Relaxed surfaces of IrRu2 (I4/mmm)

Miller indices refer to the conventional cell with roughly a = 2.7 Å, c = 11.4 Å. A slab's termination, or an adsorbate's site, needn't be the most stable one. Unless it was free, the lattice is the bulk crystal's, which may come from another functional.

A (103) slab (4 Ir and 8 Ru atoms), relaxed in RPBE:
12
Lattice="2.7184 0 0 -1.3592 7.0672 0 0 0 21.1064" pbc="T T F"
Ru 1.359 0.787 7.301
Ru 0 3.138 7.301
Ir 1.359 5.511 7.275
Ru 0 1.559 9.397
Ru 0 6.333 9.445
Ir 1.359 3.925 9.457
Ir 1.359 2.367 11.65
Ru 0 4.733 11.71
Ru 1.359 7.026 11.661
Ir 1.359 0.781 13.832
Ru 0 3.154 13.806
Ru 1.359 5.505 13.805

A (103) slab with N added as an adsorbate (8 Ir, 1 N and 16 Ru atoms), relaxed in RPBE with the first 12 atoms held:
25
Lattice="5.4368 0 0 -1.3592 7.0672 0 0 0 21.1064" pbc="T T F"
Ir 1.359 5.511 6.025
Ir 4.078 5.511 6.025
Ru 1.359 0.787 6.051
Ru 4.078 0.787 6.051
Ru 0 3.138 6.051
Ru 2.718 3.138 6.051
Ru 0 1.559 8.147
Ru 2.718 1.559 8.147
Ir 1.359 3.925 8.207
Ir 4.078 3.925 8.207
Ru 0 6.333 8.195
Ru 2.718 6.333 8.195
Ir 1.353 2.393 10.411
Ir 4.076 2.391 10.408
Ru -0.004 4.755 10.393
Ru -1.351 7.02 10.41
Ru 1.347 7.016 10.427
Ru 2.718 4.747 10.501
Ru 2.719 3.107 12.528
Ir 4.076 0.786 12.59
Ir 1.356 0.853 12.57
Ru -0.007 3.084 12.603
Ru 1.399 5.542 12.616
Ru 4.031 5.555 12.626
N -0.005 4.688 13.639

A (103) slab with N added as an adsorbate (8 Ir, 1 N and 16 Ru atoms), relaxed in RPBE with the first 12 atoms held:
25
Lattice="5.4368 0 0 -1.3592 7.0672 0 0 0 21.1064" pbc="T T F"
Ir 1.359 5.511 6.025
Ir 4.078 5.511 6.025
Ru 1.359 0.787 6.051
Ru 4.078 0.787 6.051
Ru 0 3.138 6.051
Ru 2.718 3.138 6.051
Ru 0 1.559 8.147
Ru 2.718 1.559 8.147
Ir 1.359 3.925 8.207
Ir 4.078 3.925 8.207
Ru 0 6.333 8.195
Ru 2.718 6.333 8.195
Ir 1.355 2.367 10.35
Ru -1.349 7.054 10.422
Ir 4.075 2.383 10.451
Ru 0.016 4.729 10.462
Ru 2.696 4.729 10.477
Ru 1.34 7.052 10.45
Ru 1.352 5.571 12.549
Ir 4.079 0.734 12.567
Ru -0.059 3.196 12.624
Ru 2.767 3.181 12.618
Ru 4.076 5.497 12.565
Ir 1.35 0.734 12.659
N 1.351 2.422 13.679
